Relaxed structures from a DFT study of these cases:
- tetrakis(ethylmethylamido)hafnium adsorbed on a full inhibitor layer of butanethiol (bound by BuSH → C4H9S* + ½ H2; 6.1 per nm²) on bare Cu(111)
- the reaction [C4H9S]* + Hf(NEtMe)4 → NEtMe* + [C4H9S]Hf(NEtMe)3* (Hf(NEtMe)4 = tetrakis(ethylmethylamido)hafnium) at a full inhibitor layer of butanethiol (bound by BuSH → C4H9S* + ½ H2; 6.1 per nm²) on bare Cu(111)
- the reaction Hf(NEtMe)4 → Hf(NEtMe)3* + NEtMe* (Hf(NEtMe)4 = tetrakis(ethylmethylamido)hafnium) at a full inhibitor layer of butanethiol (bound by BuSH → C4H9S* + ½ H2; 6.1 per nm²) on bare Cu(111)
- the reaction Hf(NEtMe)4 → C12H31HfN4* + H* (by C-H scission; Hf(NEtMe)4 = tetrakis(ethylmethylamido)hafnium) at a full inhibitor layer of butanethiol (bound by BuSH → C4H9S* + ½ H2; 6.1 per nm²) on bare Cu(111)
- tetrakis(ethylmethylamido)hafnium adsorbed on a full inhibitor layer of butanethiol (bound by BuSH → C4H9S* + ½ H2; 6.1 per nm²), less one molecule per cell, on bare Cu(111)
- the reaction Hf(NEtMe)4 → C12H31HfN4* + H* (by C-H scission; Hf(NEtMe)4 = tetrakis(ethylmethylamido)hafnium) at a full inhibitor layer of butanethiol (bound by BuSH → C4H9S* + ½ H2; 6.1 per nm²), less one molecule per cell, on bare Cu(111)
- the reaction [C4H9S]* + Hf(NEtMe)4 → NEtMe* + [C4H9S]Hf(NEtMe)3* (Hf(NEtMe)4 = tetrakis(ethylmethylamido)hafnium) at a full inhibitor layer of butanethiol (bound by BuSH → C4H9S* + ½ H2; 6.1 per nm²), less one molecule per cell, on bare Cu(111)
- the reaction Hf(NEtMe)4 → Hf(NEtMe)3* + NEtMe* (Hf(NEtMe)4 = tetrakis(ethylmethylamido)hafnium) at a full inhibitor layer of butanethiol (bound by BuSH → C4H9S* + ½ H2; 6.1 per nm²), less one molecule per cell, on bare Cu(111)

They can include metastable forms and reference structures, such as a clean host or a free molecule. Learned potentials proposed many of the starting structures, and made any amorphous part.

A slab (C44Cu108H104HfN4S8), relaxed in r2SCAN+rVV10 with the first 54 atoms held:
269
Lattice="13.0813 0 0 -6.5407 11.3288 0 0 0 35" pbc="T T F"
Cu 2.907 0 6
Cu 7.267 0 6
Cu 11.628 0 6
Cu 0.727 1.259 6
Cu 5.087 1.259 6
Cu 9.448 1.259 6
Cu -1.454 2.518 6
Cu 2.907 2.518 6
Cu 7.267 2.518 6
Cu 0.727 3.776 6
Cu 5.087 3.776 6
Cu 9.448 3.776 6
Cu -1.454 5.035 6
Cu 2.907 5.035 6
Cu 7.267 5.035 6
Cu -3.634 6.294 6
Cu 0.727 6.294 6
Cu 5.087 6.294 6
Cu -1.454 7.553 6
Cu 2.907 7.553 6
Cu 7.267 7.553 6
Cu -3.634 8.811 6
Cu 0.727 8.811 6
Cu 5.087 8.811 6
Cu -5.814 10.07 6
Cu -1.453 10.07 6
Cu 2.907 10.07 6
Cu 1.454 0 8.055
Cu 5.814 0 8.055
Cu 10.174 0 8.055
Cu -0.727 1.259 8.055
Cu 3.634 1.259 8.055
Cu 7.994 1.259 8.055
Cu 1.454 2.518 8.055
Cu 5.814 2.518 8.055
Cu 10.174 2.518 8.055
Cu -0.727 3.776 8.055
Cu 3.634 3.776 8.055
Cu 7.994 3.776 8.055
Cu -2.907 5.035 8.055
Cu 1.454 5.035 8.055
Cu 5.814 5.035 8.055
Cu -0.727 6.294 8.055
Cu 3.634 6.294 8.055
Cu 7.994 6.294 8.055
Cu -2.907 7.553 8.055
Cu 1.454 7.553 8.055
Cu 5.814 7.553 8.055
Cu -5.087 8.811 8.055
Cu -0.727 8.811 8.055
Cu 3.634 8.811 8.055
Cu -2.907 10.07 8.055
Cu 1.454 10.07 8.055
Cu 5.814 10.07 8.055
Cu 10.894 1.238 10.102
Cu 2.159 1.274 10.111
Cu 6.509 1.251 10.137
Cu -0.012 2.509 10.066
Cu 4.336 2.513 10.056
Cu 8.705 2.537 10.114
Cu 2.179 3.741 10.08
Cu 6.536 3.745 10.102
Cu 10.88 3.74 10.112
Cu -0.013 5.021 10.071
Cu 4.344 5.018 10.079
Cu 8.728 5.036 10.097
Cu -2.191 6.295 10.1
Cu 2.199 6.254 10.135
Cu 6.543 6.304 10.095
Cu 0.004 7.544 10.08
Cu 4.348 7.544 10.084
Cu 8.727 7.535 10.132
Cu -2.187 8.81 10.143
Cu 2.174 8.783 10.149
Cu 6.525 8.803 10.15
Cu -4.363 10.067 10.083
Cu 0.005 10.07 10.135
Cu 4.358 10.066 10.111
Cu -2.178 11.321 10.12
Cu 2.154 11.302 10.112
Cu 6.545 11.307 10.098
Cu 2.864 0.038 12.082
Cu 0.698 1.287 12.094
Cu 9.454 1.278 12.069
Cu 0.723 3.776 12.06
Cu 5.117 3.791 12.097
Cu -1.419 5.019 12.079
Cu 7.251 5.02 12.075
Cu 0.743 6.223 12.102
Cu 5.095 6.24 12.084
Cu -1.436 7.472 12.124
Cu 7.254 0.033 12.217
Cu 4.944 1.341 12.15
Cu -1.442 2.557 12.169
Cu 7.268 2.558 12.196
Cu 9.462 3.772 12.216
Cu 2.908 4.88 12.203
Cu -3.61 6.297 12.207
Cu 2.902 7.36 12.193
Cu 7.247 7.455 12.189
Cu -3.643 8.829 12.17
Cu 0.738 8.778 12.155
Cu 5.064 8.76 12.161
Cu -5.81 10.137 12.154
Cu 2.885 10.139 12.164
Cu -1.499 10.184 12.199
Cu 5.086 11.276 12.156
S 3.462 2.811 13.331
S -0.79 8.844 13.866
S 3.482 8.777 13.869
S 7.853 8.853 13.908
S 12.183 1.251 13.96
S 7.164 1.335 14.086
S 9.518 5.045 14.106
H -1.131 5.237 14.297
H 9.495 1.909 14.493
H 1.438 0.892 14.629
H 5.717 4.144 14.724
C -1.937 4.913 14.973
H 1.047 9.875 15.015
C 0.574 1.387 15.084
C 8.709 1.443 15.093
C 3.955 2.985 15.097
H 4.296 5.108 15.099
H -3.157 8.608 15.128
H 0.79 2.457 15.154
H -1.776 3.852 15.182
H 9.025 0.419 15.319
H 4.483 2.06 15.35
H 5.305 8.144 15.313
H 4.997 9.889 15.339
C 4.831 4.189 15.373
C 4.526 8.904 15.393
C -4.123 9.042 15.386
C 0.184 9.309 15.367
H -3.988 10.119 15.531
H 3.029 3.025 15.677
H 0.536 8.373 15.81
H -1.047 10.998 15.768
H -2.015 6.809 15.957
H 8.233 3.286 16.064
C -1.905 5.754 16.234
H 0.244 5.761 16.339
C -0.666 10.128 16.314
C 0.214 0.799 16.435
C 8.456 2.253 16.352
H 7.089 5.356 16.444
H 8.25 7.295 16.383
H -6.341 11.035 16.364
C -4.744 8.366 16.591
C 3.678 8.742 16.642
H 2.841 9.448 16.608
H -1.536 9.551 16.642
H 12.273 1.104 16.685
H 3.235 7.738 16.658
H 7.317 8.739 16.742
H 10.522 2.642 16.811
C 5.274 4.245 16.828
H 7.567 1.87 16.864
H -2.761 5.504 16.874
H 5.708 6.367 16.854
C -0.602 5.561 17.007
H 5.791 3.311 17.074
C 6.204 5.42 17.084
H 1.066 11.051 17.194
C 9.639 2.231 17.314
H -0.511 4.509 17.308
H 2.149 0.84 17.421
H 1.244 2.336 17.53
H 4.4 4.288 17.488
C 0.123 10.606 17.529
C 1.14 1.245 17.561
H 9.889 1.191 17.563
H 5.591 1.151 17.712
H -2.909 8.232 17.709
H -0.562 7.514 17.949
C -3.935 8.58 17.868
C 4.473 8.977 17.924
H 4.915 9.979 17.894
H 5.309 8.272 17.974
H 6.537 5.459 18.124
H -3.868 9.652 18.092
C -0.515 6.458 18.235
H 0.397 9.75 18.158
C 5.871 0.296 18.334
H 9.079 4.047 18.359
C 9.356 3.015 18.59
H 2.415 4.894 18.713
H -1.6 11.195 18.715
H 0.419 6.303 18.779
C 0.587 0.827 18.916
H -1.345 6.267 18.923
H 8.526 6.763 18.873
H -0.438 1.192 19.044
H -5.964 11.068 19.028
H 8.523 2.572 19.143
C 8.548 7.841 19.057
H 2.782 9.556 19.149
H 6.442 0.682 19.183
H 3.162 7.833 19.222
H 7.519 8.163 19.244
C 3.603 8.833 19.167
H 10.225 3.041 19.252
H 1.373 3.669 19.455
H 6.044 3.269 19.561
C 2.218 4.334 19.647
H 4.563 5.248 19.595
H 1.192 1.238 19.732
H -1.499 9.146 19.923
H -3.958 8.021 19.966
N 3.382 3.596 20.067
H 4.176 8.996 20.082
C 4.471 4.484 20.388
H 1.886 5.084 20.389
C 5.792 3.747 20.51
Cu 3.337 1.869 20.601
H 0.828 9.474 20.717
H 6.605 4.422 20.788
H 0.342 7.793 20.756
C -1.282 9.171 20.995
S -3.276 11.099 21.006
H -0.872 11.287 21.143
C 0.172 8.763 21.232
H 5.727 2.963 21.273
H 4.278 5.062 21.317
H -0.017 3.175 21.473
H -1.956 8.444 21.465
C -1.584 10.56 21.534
H -0.127 1.44 21.758
H 7.807 8.792 21.889
C -0.091 2.416 22.262
H 0.613 5.177 22.524
H -1.536 10.592 22.623
H 2.33 4.812 22.71
C 0.56 8.682 22.704
H -1.055 2.546 22.775
H 1.578 8.305 22.817
H 8.383 7.466 22.91
C 7.802 8.391 22.904
Hf 2.3 0.912 23.119
H 6.205 1.488 23.182
N 1.016 2.46 23.199
H -0.106 8.005 23.246
H 6.775 8.137 23.171
H 0.516 9.658 23.192
H 4.126 2.898 23.283
C 1.389 4.93 23.252
H -3.622 9.548 23.626
H 6.526 3.135 23.742
H 5.707 10.111 23.692
N -5.339 10.712 23.849
H 1.48 5.775 23.937
C -4.685 9.409 23.872
C 6.029 2.197 23.994
C 1.058 3.655 24.021
C 4.534 2.422 24.194
C 6.38 10.687 24.34
H 12.532 0.375 24.404
N 3.77 1.208 24.455
H 0.093 3.778 24.538
H 1.81 3.501 24.802
H 6.495 1.803 24.898
H -4.705 9.005 24.897
H 4.379 3.147 25.01
H 6.329 10.24 25.344
H 5.131 0.078 25.632
C 4.129 0.524 25.677
H -3.125 11.051 25.875
H 4.114 1.209 26.537

A slab (C31Cu108H71NS7), relaxed in r2SCAN+rVV10 with the first 54 atoms held:
218
Lattice="13.0813 0 0 -6.5407 11.3288 0 0 0 35" pbc="T T F"
Cu 2.907 0 6
Cu 7.267 0 6
Cu 11.628 0 6
Cu 0.727 1.259 6
Cu 5.087 1.259 6
Cu 9.448 1.259 6
Cu -1.454 2.518 6
Cu 2.907 2.518 6
Cu 7.267 2.518 6
Cu 0.727 3.776 6
Cu 5.087 3.776 6
Cu 9.448 3.776 6
Cu -1.454 5.035 6
Cu 2.907 5.035 6
Cu 7.267 5.035 6
Cu -3.634 6.294 6
Cu 0.727 6.294 6
Cu 5.087 6.294 6
Cu -1.454 7.553 6
Cu 2.907 7.553 6
Cu 7.267 7.553 6
Cu -3.634 8.811 6
Cu 0.727 8.811 6
Cu 5.087 8.811 6
Cu -5.814 10.07 6
Cu -1.453 10.07 6
Cu 2.907 10.07 6
Cu 1.454 0 8.055
Cu 5.814 0 8.055
Cu 10.174 0 8.055
Cu -0.727 1.259 8.055
Cu 3.634 1.259 8.055
Cu 7.994 1.259 8.055
Cu 1.454 2.518 8.055
Cu 5.814 2.518 8.055
Cu 10.174 2.518 8.055
Cu -0.727 3.776 8.055
Cu 3.634 3.776 8.055
Cu 7.994 3.776 8.055
Cu -2.907 5.035 8.055
Cu 1.454 5.035 8.055
Cu 5.814 5.035 8.055
Cu -0.727 6.294 8.055
Cu 3.634 6.294 8.055
Cu 7.994 6.294 8.055
Cu -2.907 7.553 8.055
Cu 1.454 7.553 8.055
Cu 5.814 7.553 8.055
Cu -5.087 8.811 8.055
Cu -0.727 8.811 8.055
Cu 3.634 8.811 8.055
Cu -2.907 10.07 8.055
Cu 1.454 10.07 8.055
Cu 5.814 10.07 8.055
Cu 10.895 1.238 10.102
Cu 2.161 1.273 10.107
Cu 6.507 1.253 10.138
Cu -0.014 2.508 10.071
Cu 4.336 2.511 10.054
Cu 8.704 2.539 10.117
Cu 2.18 3.741 10.074
Cu 6.536 3.745 10.099
Cu 10.884 3.736 10.119
Cu -0.012 5.022 10.072
Cu 4.345 5.02 10.074
Cu 8.732 5.035 10.098
Cu -2.188 6.293 10.098
Cu 2.199 6.257 10.131
Cu 6.545 6.303 10.094
Cu 0.004 7.549 10.083
Cu 4.349 7.547 10.085
Cu 8.727 7.531 10.13
Cu -2.188 8.81 10.141
Cu 2.177 8.788 10.145
Cu -4.367 10.063 10.076
Cu 0.005 10.071 10.139
Cu 4.359 10.073 10.12
Cu -2.178 11.32 10.122
Cu 2.15 11.305 10.116
Cu 6.542 11.306 10.105
Cu 6.521 8.801 10.152
Cu 2.86 0.024 12.075
Cu 0.709 1.284 12.088
Cu 9.454 1.284 12.065
Cu 0.728 3.775 12.06
Cu 5.113 3.789 12.085
Cu -1.415 5.018 12.081
Cu 7.255 5.017 12.069
Cu 0.742 6.23 12.098
Cu 5.097 6.242 12.079
Cu -1.442 7.483 12.121
Cu 7.24 0.044 12.225
Cu 4.928 1.341 12.156
Cu -1.429 2.542 12.191
Cu 7.264 2.557 12.199
Cu 9.466 3.767 12.221
Cu 2.906 4.892 12.189
Cu -3.604 6.295 12.206
Cu 2.908 7.363 12.187
Cu 7.249 7.452 12.192
Cu -3.655 8.825 12.162
Cu 0.754 8.786 12.155
Cu 5.053 8.766 12.168
Cu -5.809 10.127 12.154
Cu -1.51 10.175 12.204
Cu 2.886 10.158 12.163
Cu 5.098 11.292 12.182
S 3.423 2.842 13.309
S 3.433 8.798 13.869
S 7.797 8.82 13.922
S -0.73 8.865 13.868
S 12.092 1.242 14.027
S 7.063 1.348 14.096
S 9.606 5.046 14.103
H -1.028 5.164 14.242
H 1.379 0.799 14.483
H 9.414 1.83 14.472
H 5.729 4.111 14.662
C -1.833 4.882 14.939
H 4.36 5.189 14.896
C 0.575 1.314 15.021
H -3.167 8.334 14.991
C 8.613 1.424 15.096
H 0.84 2.373 15.095
C 3.888 3.101 15.07
H 0.957 10.062 15.083
H -1.704 3.82 15.162
C 4.829 4.268 15.271
H 5.336 8.356 15.279
C -4.062 8.864 15.315
H 8.888 0.396 15.356
H 4.352 2.167 15.403
C 4.463 9.001 15.392
C 0.146 9.408 15.403
H 4.799 10.041 15.372
H -3.808 9.919 15.453
H 2.956 3.242 15.625
H 0.573 8.504 15.846
H -1.279 10.946 15.792
H -1.82 6.796 15.884
H 8.276 3.324 16.017
C -1.742 5.743 16.181
H 0.409 5.711 16.244
C 8.438 2.288 16.332
H 7.155 5.326 16.324
C -0.82 10.111 16.334
H 6.665 10.961 16.27
C 0.355 0.696 16.389
H 8.237 7.178 16.35
H 5.853 6.496 16.484
H 3.313 7.638 16.589
C -4.671 8.237 16.553
C 3.662 8.677 16.638
H -1.624 9.425 16.611
H 10.54 2.534 16.679
C 5.226 4.443 16.727
H 7.427 8.684 16.748
H 2.764 9.305 16.671
H -2.59 5.535 16.844
H 2.429 0.345 16.852
H -0.522 1.157 16.86
H 7.538 1.988 16.883
C -0.428 5.522 16.928
C 6.244 5.556 16.884
H 5.641 3.5 17.104
C 9.66 2.208 17.243
H -0.352 4.468 17.223
H 7.161 0.044 17.324
C 1.568 0.856 17.301
H 4.337 4.642 17.336
H 1.845 1.915 17.364
H 9.847 1.159 17.51
H -2.814 7.952 17.61
C -0.144 10.641 17.595
C -3.801 8.384 17.798
H 4.751 0.636 17.899
H 6.515 5.723 17.929
H -0.362 7.469 17.879
H 5.378 8.281 17.878
C 4.467 8.887 17.918
H -3.643 9.448 18.003
H 4.793 9.933 17.975
H 0.369 9.829 18.122
C -0.307 6.412 18.158
H 9.26 4.08 18.262
C 9.509 3.043 18.507
C -1.161 11.269 18.549
C 1.305 0.311 18.699
H 0.637 6.253 18.681
H -5.53 10.588 18.663
H 2.44 4.481 18.812
H -1.12 6.217 18.863
H 8.568 6.63 18.852
C -4.418 7.706 19.015
H -1.841 10.527 18.968
Cu 4.599 1.863 19.055
H 8.706 2.658 19.14
H 10.428 3.048 19.099
H 3.354 7.471 19.122
H 0.498 0.862 19.185
H 7.663 8.096 19.219
C 3.665 8.519 19.159
H 2.763 9.131 19.239
H 2.189 0.394 19.339
H 5.889 0.449 19.394
H 1.89 2.917 19.447
H 6.6 3.692 19.398
H 4.673 5.268 19.498
C 2.551 3.761 19.65
N 3.911 3.329 19.846
H -3.811 7.857 19.91
H 4.246 8.659 20.073
C 4.753 4.435 20.226
C 6.211 4.043 20.36
H 2.162 4.27 20.547
H 6.825 4.888 20.679
H 6.327 3.238 21.09
H 4.4 4.856 21.185

A molecule (C13H33HfN3S), relaxed in r2SCAN+rVV10:
51
C13H33HfN3S
C 3.91 -1.479 -2.377
C 3.053 -1.206 -3.608
C 1.556 -1.118 -3.311
C 1.192 0.069 -2.432
S -0.631 0.19 -2.194
H 3.849 -0.667 -1.65
H 3.589 -2.396 -1.876
H 4.961 -1.598 -2.645
H 3.214 -2.002 -4.341
H 3.382 -0.278 -4.088
H 0.996 -1.043 -4.247
H 1.218 -2.038 -2.822
H 1.525 1.001 -2.896
H 1.681 -0.011 -1.459
Hf -0.816 0.328 0.268
C 3.118 -0.159 1.46
C 1.725 -0.302 2.066
N 0.702 -0.693 1.114
C 0.821 -2.065 0.644
H 3.116 0.6 0.674
H 3.469 -1.096 1.024
H 3.84 0.142 2.222
H 1.762 -1.035 2.888
H 1.425 0.652 2.509
H 1.739 -2.243 0.069
H -0.016 -2.314 -0.019
H 0.801 -2.779 1.48
C -2.457 2.433 2.624
C -1.278 3.087 1.93
N -0.616 2.205 0.995
C 0.541 2.842 0.384
H -2.145 1.532 3.157
H -3.226 2.146 1.905
H -2.903 3.121 3.344
H -1.615 3.999 1.411
H -0.551 3.426 2.686
H 1.042 2.16 -0.317
H 1.286 3.136 1.138
H 0.266 3.736 -0.191
C -4.255 -0.946 -0.959
C -3.626 0.043 0.018
N -2.551 -0.507 0.832
C -2.972 -1.471 1.819
H -5.019 -0.455 -1.563
H -4.73 -1.773 -0.429
H -3.493 -1.353 -1.626
H -4.404 0.478 0.665
H -3.222 0.892 -0.567
H -3.409 -2.372 1.372
H -3.725 -1.042 2.496
H -2.116 -1.78 2.421
